Relaxed structures from a DFT study of these cases:
- (dimethylamino)trimethylsilane adsorbed on α-cristobalite SiO2(101) with 4.9 OCH3 per nm²
- the reaction OMe* + SiMe3(NMe2) → NMe2* + SiMe3(OMe) (SiMe3(NMe2) = (dimethylamino)trimethylsilane) on α-cristobalite SiO2(101) with 4.9 OCH3 per nm²
- the reaction SiMe3(NMe2) → SiMe3* + NMe2* (opening one of the surface's Si-O bonds; SiMe3(NMe2) = (dimethylamino)trimethylsilane) on α-cristobalite SiO2(101) with 4.9 OCH3 per nm²

They can include metastable forms and reference structures, such as a clean host or a free molecule. Learned potentials proposed many of the starting structures, and made any amorphous part.

A slab (C13H47NO64Si33), relaxed in r2SCAN+rVV10 with the first 40 atoms held:
158
Lattice="12.8567 0 0 -2.0524 12.6918 0 0 0 30" pbc="T T F"
H 7.08 2.814 6
H 3.353 5.987 6
H -0.375 9.16 6
H 8.755 12.333 6
H 1.73 0.184 6.474
H 10.859 3.357 6.474
H 7.132 6.53 6.474
H 3.405 9.703 6.474
O 5.86 1.102 7.332
O 2.133 4.275 7.332
O 11.262 7.448 7.332
O 7.535 10.621 7.332
Si 6.589 2.542 7.355
Si 2.862 5.715 7.355
Si -0.866 8.888 7.355
Si 8.264 12.061 7.355
Si 2.254 0.294 7.843
O 9.266 0.518 7.774
Si 11.383 3.467 7.843
O 5.539 3.691 7.774
Si 7.656 6.64 7.843
O 1.812 6.864 7.774
Si 3.929 9.813 7.843
O 10.942 10.037 7.774
O 0 2.816 7.898
O 9.129 5.989 7.898
O 5.402 9.162 7.898
O 1.675 12.335 7.898
Si 5.232 0.017 8.345
O 2.383 1.84 8.29
Si 1.505 3.19 8.345
O 11.512 5.013 8.29
Si 10.634 6.363 8.345
O 7.785 8.186 8.29
Si 6.907 9.536 8.345
O 4.058 11.358 8.29
O 7.806 2.577 8.414
O 4.078 5.75 8.414
O 0.351 8.923 8.414
O 9.48 12.096 8.414
Si 9.105 1.719 8.845
Si 5.376 4.891 8.846
Si 1.649 8.064 8.845
Si 10.78 11.238 8.841
O 10.407 2.676 8.865
O 6.679 5.847 8.865
O 2.952 9.02 8.865
O -0.776 12.195 8.865
O 5.256 0.657 9.831
O 1.53 3.846 9.821
O 10.655 6.983 9.838
O 6.934 10.171 9.832
O 8.924 1.11 10.328
O 5.178 4.288 10.329
O 1.455 7.462 10.329
O 10.593 10.625 10.32
Si 4.698 0.403 11.324
O 0.195 2.179 11.303
Si 0.967 3.599 11.311
Si 10.106 6.759 11.339
O 5.611 8.493 11.325
Si 6.373 9.917 11.322
O 1.885 11.67 11.323
O 9.339 5.341 11.396
O -0.055 4.773 11.729
O 9.094 7.953 11.728
O 5.346 11.089 11.737
Si 9.534 1.297 11.813
O 3.67 1.567 11.754
Si 5.792 4.451 11.816
Si 2.076 7.634 11.811
Si -1.643 10.821 11.799
O 11.003 0.637 11.929
O 7.26 3.79 11.905
O 3.541 6.965 11.902
O -0.182 10.146 11.914
O 9.667 2.857 12.198
O 5.944 6.011 12.212
O 2.23 9.195 12.199
O -1.486 12.387 12.157
Si 12.528 1.032 12.307
Si 5.054 7.354 12.323
Si 1.335 10.533 12.326
O 5.921 0.448 12.382
O 2.191 3.641 12.361
Si 8.763 4.189 12.368
O 11.329 6.819 12.395
O 7.585 9.966 12.389
O 8.54 0.538 12.838
Si 3.469 2.771 12.821
O 4.793 3.707 12.846
Si -0.234 5.957 12.822
Si 8.904 9.142 12.812
O 10.208 10.105 12.837
Si 5.169 12.289 12.811
O 1.089 6.895 12.852
O -0.17 1.606 13.811
O 5.148 7.933 13.835
O 1.438 11.109 13.836
O 8.808 4.687 13.898
O 3.113 2.247 14.304
O -0.51 5.409 14.316
O 8.661 8.603 14.316
O 4.889 11.755 14.313
H 4.6 0.79 14.566
H 6.831 2.368 14.624
H 6.038 10.045 14.617
H 0.667 3.736 14.707
H 2.728 9.746 14.738
H 0.891 0.103 14.775
H 6.454 6.631 14.795
H 9.936 7.036 14.813
C 0.066 0.798 14.955
H 9.735 1.713 14.951
C 5.503 7.143 14.965
H 10.638 8.663 14.984
C 1.85 10.354 14.97
C 3.89 1.393 15.136
C 0.482 4.739 15.095
H 1.421 5.3 15.098
C 9.728 8.068 15.101
C 5.859 11.024 15.062
H 6.805 11.573 15.116
H 12.024 0.235 15.227
H 10.925 2.999 15.157
H 6.159 3.885 15.216
H 4.727 6.404 15.186
H 1.04 9.707 15.317
C 6.941 3.142 15.389
Si 8.637 3.901 15.36
C 9.97 2.614 15.522
H 3.207 0.72 15.656
H 0.331 1.46 15.78
H 5.611 7.814 15.817
H 2.112 11.059 15.759
H 4.436 1.993 15.865
H 0.106 4.67 16.116
H 9.416 8.094 16.145
H 5.467 10.894 16.071
H 6.777 2.684 16.365
H 10.082 2.331 16.571
H 8.104 5.98 16.623
C 8.803 5.149 16.729
H 9.814 5.559 16.784
H 7.113 0.504 17.095
H 8.853 0.312 17.332
H 8.59 4.64 17.673
C 7.909 0.509 17.843
H 5.896 2.08 18.431
N 7.966 1.802 18.497
H 5.67 12.376 18.556
H 10.009 1.666 18.915
C 6.711 2.105 19.157
C 9.07 1.862 19.435
H 6.753 3.105 19.593
H 9.124 2.857 19.881
H 6.473 1.386 19.962
H 8.971 1.124 20.253

A slab (C13H47NO64Si33), relaxed in r2SCAN+rVV10 with the first 40 atoms held:
158
Lattice="12.8567 0 0 -2.0524 12.6918 0 0 0 30" pbc="T T F"
H 7.08 2.814 6
H 3.353 5.987 6
H -0.375 9.16 6
H 8.755 12.333 6
H 1.73 0.184 6.474
H 10.859 3.357 6.474
H 7.132 6.53 6.474
H 3.405 9.703 6.474
O 5.86 1.102 7.332
O 2.133 4.275 7.332
O 11.262 7.448 7.332
O 7.535 10.621 7.332
Si 6.589 2.542 7.355
Si 2.862 5.715 7.355
Si -0.866 8.888 7.355
Si 8.264 12.061 7.355
Si 2.254 0.294 7.843
O 9.266 0.518 7.774
Si 11.383 3.467 7.843
O 5.539 3.691 7.774
Si 7.656 6.64 7.843
O 1.812 6.864 7.774
Si 3.929 9.813 7.843
O 10.942 10.037 7.774
O 0 2.816 7.898
O 9.129 5.989 7.898
O 5.402 9.162 7.898
O 1.675 12.335 7.898
Si 5.232 0.017 8.345
O 2.383 1.84 8.29
Si 1.505 3.19 8.345
O 11.512 5.013 8.29
Si 10.634 6.363 8.345
O 7.785 8.186 8.29
Si 6.907 9.536 8.345
O 4.058 11.358 8.29
O 7.806 2.577 8.414
O 4.078 5.75 8.414
O 0.351 8.923 8.414
O 9.48 12.096 8.414
Si 9.106 1.719 8.844
Si 5.376 4.891 8.847
Si 1.649 8.064 8.845
Si 10.78 11.238 8.84
O 10.407 2.676 8.865
O 6.679 5.847 8.866
O 2.952 9.02 8.865
O -0.776 12.195 8.865
O 5.257 0.654 9.833
O 1.528 3.85 9.818
O 10.655 6.98 9.84
O 6.937 10.172 9.831
O 8.926 1.109 10.327
O 5.178 4.289 10.331
O 1.453 7.463 10.329
O 10.592 10.625 10.319
Si 4.702 0.404 11.328
O 0.2 2.181 11.302
Si 0.968 3.603 11.308
Si 10.108 6.759 11.342
O 5.613 8.493 11.323
Si 6.376 9.916 11.321
O 1.885 11.673 11.329
O 9.339 5.343 11.407
O -0.056 4.774 11.729
O 9.097 7.955 11.728
O 5.351 11.09 11.735
Si 9.54 1.297 11.811
O 3.678 1.572 11.757
Si 5.794 4.452 11.817
Si 2.078 7.634 11.81
Si -1.64 10.822 11.795
O 11.01 0.638 11.927
O 7.261 3.789 11.902
O 3.543 6.964 11.895
O -0.181 10.142 11.907
O 9.672 2.857 12.196
O 5.946 6.013 12.214
O 2.231 9.195 12.2
O -1.479 12.388 12.152
Si 12.535 1.033 12.305
Si 5.054 7.355 12.32
Si 1.334 10.532 12.326
O 5.924 0.444 12.389
O 2.197 3.651 12.352
Si 8.763 4.185 12.371
O 11.331 6.821 12.398
O 7.587 9.962 12.39
O 8.546 0.54 12.837
Si 3.47 2.779 12.82
Si -0.231 5.958 12.822
Si 8.91 9.144 12.812
O 10.21 10.111 12.837
Si 5.176 12.288 12.812
O 4.798 3.709 12.851
O 1.092 6.894 12.852
O -0.163 1.605 13.809
O 5.141 7.937 13.831
O 1.429 11.105 13.838
O 8.8 4.671 13.905
O 3.1 2.26 14.301
O -0.507 5.41 14.318
O 8.675 8.606 14.319
O 4.914 11.748 14.316
H 4.577 0.797 14.573
H 6.068 10.039 14.61
H 6.867 2.344 14.713
H 0.687 3.748 14.708
H 0.912 0.101 14.759
H 10.083 7.165 14.846
H 2.729 9.802 14.807
H 9.784 1.731 14.946
H 6.465 6.712 14.859
C 0.094 0.8 14.952
C 5.464 7.136 14.964
C 1.777 10.314 14.97
C 5.908 11.025 15.046
C 3.883 1.421 15.141
C 0.49 4.749 15.098
H 1.423 5.32 15.105
H 4.739 6.326 15.095
C 9.757 8.165 15.139
H 10.604 8.853 15.069
H 6.856 11.571 15.06
H 12.055 0.243 15.244
H 10.959 3.026 15.159
H 1 9.576 15.186
H 6.195 3.869 15.274
Si 8.665 3.905 15.377
C 10.012 2.628 15.528
C 6.978 3.131 15.466
H 3.202 0.764 15.685
H 0.379 1.465 15.768
H 5.439 7.781 15.843
H 1.878 10.986 15.823
H 4.445 2.028 15.852
H 0.112 4.673 16.118
H 5.549 10.914 16.069
H 9.402 8.138 16.169
H 6.788 2.685 16.447
H 3.85 12.609 16.488
H 10.147 2.327 16.57
H 8.164 6.015 16.588
C 8.868 5.189 16.709
H 9.878 5.602 16.711
H 8.115 0.677 16.928
C 3.65 12.563 17.56
H 4.645 0.081 17.73
H 8.686 4.735 17.687
H 3.852 11.529 17.904
C 7.922 0.621 18.001
N 6.514 0.849 18.258
H 6.21 12.323 18.361
H 8.519 1.387 18.5
C 6.237 0.832 19.681
H 5.182 1.048 19.854
H 4.417 12.546 20.143
H 6.832 1.596 20.184
